Computed properties of Cs2K2OBr2 (I4/mmm)

Cs2K2OBr2 was derived from Cs2K2OI2 (I4/mmm; itself a constructed crystal) by replacing I by Br.

VASP relaxed the cell in HSE06, with PBE PAW potentials (O, K_sv, Br, Cs_sv), a 520 eV cutoff, Gaussian smearing of 0.02 eV, 25% exact exchange screened at 0.2 1/Å, and energies, forces and stresses corrected to twice the k-points along each axis by r2SCAN's change. A copy was also relaxed with r2SCAN (VASP) and the machine-learned potential SevenNet-l3i5.

Computing times, on virtual CPUs of a shared Intel Xeon server
Method | k-points | One run
HSE06 (VASP) | 3×3×3 | 7.7 min on 4 CPUs
r2SCAN (VASP) | 5×5×5 | 3.5 min on 1 CPU
SCAN (VASP) | 5×5×5 | 2.9 min on 2 CPUs
MS-B86bl (VASP) | 5×5×5 | 4.8 min on 1 CPU
Hartree-Fock (VASP) | 3×3×3 | 8.5 min on 2 CPUs
SevenNet-l3i5 | n/a | under 1 s on 1 CPU
One run is the wall time to compute the 7-atom cell from scratch, at fixed geometry with those k-points, plus any analysis of its bands, orbitals and charges, which differs between methods. Semilocal runs correct the energies, forces and stresses of HSE06 (VASP) for a coarse k-mesh, and a single run's time leaves them out.

The formation energy's elemental references include the Br2 molecule. The HSE06 k-mesh is coarse, which can put its gap about 0.05 eV off.

{"space_group": "I4/mmm (No. 139)", "abc_angstrom": [5.323, 5.323, 18.139], "angles": [90, 90, 90], "sites": [["O", "2a", 0, 0, 0], ["K", "4c", 0, 0.5, 0], ["Br", "4e", 0, 0, 0.3693], ["Cs", "4e", 0, 0, 0.1527]]}

At 0 K, PBEsol in the program Quantum ESPRESSO finds no imaginary vibration at the zone centre.

Property | Method and value
Band gap (eV) | HSE06 gives 2.47, r2SCAN gives 1.66
Formation energy (eV/atom) | HSE06 gives −1.575, r2SCAN gives −1.743, SevenNet-l3i5 gives −1.550
Volume per atom (Å³) | HSE06 gives 36.70, r2SCAN gives 35.94, SevenNet-l3i5 gives 37.32
Bulk modulus (GPa) | SevenNet-l3i5 gives 12

In HSE06 the gap is direct; the valence edge is mainly O p; the conduction edge is mainly Br s and Cs s. Hartree-Fock typically makes a semiconductor's gap 5.9 eV too wide. Hartree-Fock in the program VASP disagrees on the band gap, giving 9.06 eV. Local-orbital vdW-DF-C09 in the program SIESTA disagrees on the volume per atom, giving 32.91 Å³.